Relaxed structures: Fm-3m ZrO2(111) on P63mc ZnO(0001)B

3 cells of ZrO2(111) on 4 of ZnO(0001)B, with [11-2] along [11-20]; the film is strained by +3.9% and +3.9% in the plane and −3.7% along its normal. The learned potential PET-MAD placed the film on the substrate, for up to three pairs of terminations. DFT then relaxed up to 6 Å on each side of the interface, with the rest of the substrate held and the rest of the film rigid, and the same atoms of each slab alone.

The interface (78 O, 36 Zn and 21 Zr atoms), relaxed in r2SCAN+rVV10:
135
Lattice="6.4641 0 0 3.232 5.5981 0 0 0 56" pbc="T T F"
O 6.467 0.006 6.914
Zn 1.461 0.849 7.941
Zn 5.008 0.848 7.939
Zn 3.236 3.92 7.938
O 3.234 1.876 8.373
Zn 6.466 3.741 8.576
O 6.464 1.903 8.833
O 4.874 4.66 8.838
O 8.056 4.659 8.836
Zn 3.234 1.869 10.452
Zn 6.466 1.839 10.782
Zn 4.822 4.685 10.787
Zn 8.108 4.684 10.784
O 1.668 0.968 11.318
O 4.8 0.967 11.317
O 3.234 3.676 11.317
O 6.465 3.735 11.354
Zn 1.616 0.933 13.297
Zn 4.848 0.933 13.297
Zn 3.232 3.732 13.297
Zn 6.464 3.732 13.297
O 3.232 1.866 13.923
O 6.464 1.866 13.923
O 4.848 4.665 13.923
O 8.08 4.665 13.923
Zn 3.232 1.866 15.898
Zn 6.464 1.866 15.898
Zn 4.848 4.665 15.898
Zn 8.08 4.665 15.898
O 1.616 0.933 16.524
O 4.848 0.933 16.524
O 3.232 3.732 16.524
O 6.464 3.732 16.524
Zn 1.616 0.933 18.499
Zn 4.848 0.933 18.499
Zn 3.232 3.732 18.499
Zn 6.464 3.732 18.499
O 3.232 1.866 19.125
O 6.464 1.866 19.125
O 4.848 4.665 19.125
O 8.08 4.665 19.125
Zn 3.232 1.866 21.1
Zn 6.464 1.866 21.1
Zn 4.848 4.665 21.1
Zn 8.08 4.665 21.1
O 1.616 0.933 21.726
O 4.848 0.933 21.726
O 3.232 3.732 21.726
O 6.464 3.732 21.726
Zn 1.616 0.933 23.701
Zn 4.848 0.933 23.701
Zn 3.232 3.732 23.701
Zn 6.464 3.732 23.701
O 3.232 1.866 24.327
O 6.464 1.866 24.327
O 4.848 4.665 24.327
O 8.08 4.665 24.327
Zn 3.236 1.773 26.278
Zn 6.471 1.932 26.301
Zn 4.826 4.672 26.297
Zn 8.104 4.668 26.278
O 1.583 0.938 26.933
O 4.893 0.925 26.945
O 3.225 3.66 26.855
O 6.474 3.803 26.964
Zn 3.225 3.429 28.765
Zn 1.48 0.907 28.919
Zn 4.997 0.877 28.902
Zn 6.458 3.964 28.924
O 4.648 4.614 29.442
O 3.245 1.581 29.493
O 6.453 2.085 29.507
O 8.308 4.617 29.68
O 1.283 0.805 31.434
Zr 3.449 4.642 31.395
O 4.503 2.881 31.502
Zr 3.315 1.135 31.671
Zr 6.54 2.556 31.669
O 5.387 0.661 32.133
O 2.146 3.012 32.158
O 6.263 4.641 32.181
O 3.576 4.655 33.546
O 3.355 1.06 33.745
O 6.565 2.611 33.745
Zr 5.671 0.814 34.333
Zr 2.435 2.847 34.341
Zr 5.621 4.634 34.274
O 7.774 4.634 34.935
O 1.257 0.836 35.029
O 4.472 2.865 35.032
O 5.594 0.907 36.454
O 2.362 2.774 36.454
O 5.594 4.64 36.454
Zr 1.286 0.909 37.13
Zr 4.518 2.775 37.13
Zr 7.75 4.641 37.13
O 3.44 0.907 37.807
O 6.672 2.773 37.807
O 3.44 4.639 37.807
O 1.285 0.907 39.278
O 4.517 2.774 39.278
O 7.749 4.64 39.278
Zr 3.441 0.909 39.954
Zr 6.673 2.775 39.954
Zr 3.441 4.641 39.954
O 5.595 0.907 40.63
O 2.363 2.773 40.63
O 5.595 4.639 40.63
O 3.44 0.907 42.102
O 6.672 2.774 42.102
O 3.44 4.64 42.102
Zr 5.596 0.909 42.778
Zr 2.364 2.775 42.778
Zr 5.596 4.641 42.778
O 1.286 0.907 43.454
O 4.518 2.773 43.454
O 7.75 4.639 43.454
O 5.596 0.905 44.932
O 2.364 2.771 44.932
O 5.596 4.637 44.932
Zr 1.276 0.909 45.605
Zr 4.508 2.775 45.605
Zr 7.74 4.641 45.605
O 3.442 0.905 46.294
O 6.674 2.771 46.294
O 3.442 4.637 46.294
O 1.286 0.906 47.694
O 4.519 2.772 47.694
O 7.751 4.638 47.694
Zr 3.437 0.898 48.374
Zr 6.669 2.764 48.374
Zr 3.437 4.63 48.374
O 5.597 0.908 49.085
O 2.365 2.774 49.085
O 5.597 4.64 49.085

The strained slab of Fm-3m ZrO2(111) alone (42 O and 21 Zr atoms), relaxed in r2SCAN+rVV10:
63
Lattice="6.4641 0 0 3.232 5.5981 0 0 0 32" pbc="T T F"
O 3.952 2.777 6.699
O 1.33 0.839 7.138
O 7.789 4.709 7.138
Zr 3.458 1.009 7.643
Zr 3.457 4.546 7.646
Zr 6.884 2.777 7.91
O 5.493 1.268 8.382
O 5.486 4.278 8.388
O 2.377 2.775 8.555
O 3.421 0.744 9.741
O 3.414 4.806 9.746
O 6.734 2.775 9.985
Zr 5.521 0.898 10.475
Zr 5.522 4.658 10.477
Zr 2.319 2.782 10.632
O 1.347 0.903 11.233
O 4.443 2.777 11.153
O 7.806 4.65 11.234
O 5.594 0.91 12.689
O 2.362 2.777 12.689
O 5.594 4.643 12.689
Zr 1.286 0.912 13.365
Zr 4.518 2.778 13.365
Zr 7.75 4.644 13.365
O 3.44 0.91 14.042
O 6.672 2.776 14.042
O 3.44 4.642 14.042
O 1.285 0.91 15.513
O 4.517 2.777 15.513
O 7.749 4.643 15.513
Zr 3.441 0.912 16.189
Zr 6.673 2.778 16.189
Zr 3.441 4.644 16.189
O 5.595 0.91 16.866
O 2.363 2.776 16.866
O 5.595 4.642 16.866
O 3.439 0.91 18.337
O 6.671 2.777 18.337
O 3.439 4.643 18.337
Zr 5.595 0.912 19.013
Zr 2.363 2.778 19.013
Zr 5.595 4.644 19.013
O 1.285 0.91 19.689
O 4.517 2.776 19.689
O 7.749 4.642 19.689
O 5.595 0.908 21.167
O 2.363 2.774 21.167
O 5.595 4.64 21.167
Zr 1.275 0.912 21.84
Zr 4.508 2.778 21.84
Zr 7.739 4.644 21.84
O 3.442 0.908 22.529
O 6.674 2.774 22.529
O 3.442 4.64 22.529
O 1.286 0.909 23.929
O 4.518 2.775 23.929
O 7.75 4.641 23.929
Zr 3.436 0.901 24.609
Zr 6.668 2.767 24.609
Zr 3.436 4.633 24.609
O 5.597 0.911 25.32
O 2.365 2.777 25.32
O 5.597 4.643 25.32

The interface (78 O, 36 Zn and 21 Zr atoms), relaxed in r2SCAN+rVV10:
135
Lattice="6.4641 0 0 3.232 5.5981 0 0 0 56" pbc="T T F"
Zn 3.262 1.895 6.854
Zn 6.437 1.898 6.859
Zn 4.85 4.635 6.859
O 1.617 0.942 7.114
O 4.85 0.963 7.127
O 3.241 3.739 7.127
O 6.46 3.741 7.13
Zn 4.848 0.887 9.061
Zn 3.189 3.76 9.065
Zn 6.507 3.761 9.068
Zn 1.617 0.937 9.198
O 3.239 1.874 9.741
O 6.459 1.873 9.741
O 4.848 4.663 9.741
O 8.081 4.67 9.779
Zn 3.232 1.866 11.716
Zn 6.464 1.866 11.716
Zn 4.848 4.665 11.716
Zn 8.08 4.665 11.716
O 1.616 0.933 12.341
O 4.848 0.933 12.341
O 3.232 3.732 12.341
O 6.464 3.732 12.341
Zn 1.616 0.933 14.317
Zn 4.848 0.933 14.317
Zn 3.232 3.732 14.317
Zn 6.464 3.732 14.317
O 3.232 1.866 14.942
O 6.464 1.866 14.942
O 4.848 4.665 14.942
O 8.08 4.665 14.942
Zn 3.232 1.866 16.918
Zn 6.464 1.866 16.918
Zn 4.848 4.665 16.918
Zn 8.08 4.665 16.918
O 1.616 0.933 17.543
O 4.848 0.933 17.543
O 3.232 3.732 17.543
O 6.464 3.732 17.543
Zn 1.616 0.933 19.519
Zn 4.848 0.933 19.519
Zn 3.232 3.732 19.519
Zn 6.464 3.732 19.519
O 3.232 1.866 20.144
O 6.464 1.866 20.144
O 4.848 4.665 20.144
O 8.08 4.665 20.144
Zn 3.232 1.866 22.119
Zn 6.464 1.866 22.119
Zn 4.848 4.665 22.119
Zn 8.08 4.665 22.119
O 1.616 0.933 22.745
O 4.848 0.933 22.745
O 3.232 3.732 22.745
O 6.464 3.732 22.745
Zn 1.61 0.938 24.679
Zn 4.839 0.895 24.723
Zn 6.498 3.747 24.721
Zn 3.193 3.761 24.726
O 3.228 1.874 25.28
O 6.454 1.865 25.296
O 4.852 4.666 25.277
O 8.069 4.669 25.505
Zn 3.116 1.838 27.219
Zn 6.547 1.789 27.236
Zn 4.865 4.793 27.213
Zn 8.072 4.674 27.571
O 1.617 0.939 27.935
O 3.316 3.721 27.945
O 4.818 1.035 28.009
O 6.38 3.669 28.023
Zn 4.832 2.821 28.902
O 4.444 2.789 30.746
O 8.11 4.742 30.935
O 1.663 0.867 31.004
Zr 3.747 0.871 31.488
Zr 3.728 4.727 31.527
Zr 7.164 2.799 31.685
O 5.894 1.128 32.2
O 5.894 4.44 32.206
O 2.62 2.843 32.337
O 3.737 0.841 33.571
O 3.755 4.779 33.594
O 7.006 2.783 33.775
Zr 5.878 0.931 34.311
Zr 5.889 4.666 34.311
Zr 2.655 2.78 34.397
O 1.647 0.926 35.028
O 4.769 2.796 34.976
O 8.092 4.674 35.015
O 5.905 0.933 36.49
O 2.673 2.799 36.49
O 5.905 4.665 36.49
Zr 1.597 0.935 37.166
Zr 4.829 2.801 37.166
Zr 8.061 4.667 37.166
O 3.751 0.932 37.843
O 6.983 2.798 37.843
O 3.751 4.664 37.843
O 1.596 0.933 39.314
O 4.828 2.799 39.314
O 8.06 4.665 39.314
Zr 3.752 0.935 39.99
Zr 6.984 2.801 39.99
Zr 3.752 4.667 39.99
O 5.906 0.932 40.667
O 2.674 2.798 40.667
O 5.906 4.664 40.667
O 3.751 0.933 42.138
O 6.983 2.799 42.138
O 3.751 4.665 42.138
Zr 5.907 0.935 42.814
Zr 2.675 2.801 42.814
Zr 5.907 4.667 42.814
O 1.597 0.932 43.49
O 4.829 2.798 43.49
O 8.061 4.664 43.49
O 5.907 0.931 44.969
O 2.675 2.797 44.969
O 5.907 4.663 44.969
Zr 1.587 0.935 45.641
Zr 4.819 2.801 45.641
Zr 8.051 4.667 45.641
O 3.753 0.93 46.33
O 6.985 2.797 46.33
O 3.753 4.663 46.33
O 1.597 0.932 47.73
O 4.829 2.798 47.73
O 8.062 4.664 47.73
Zr 3.748 0.924 48.41
Zr 6.98 2.79 48.41
Zr 3.748 4.656 48.41
O 5.908 0.934 49.121
O 2.676 2.8 49.121
O 5.908 4.666 49.121
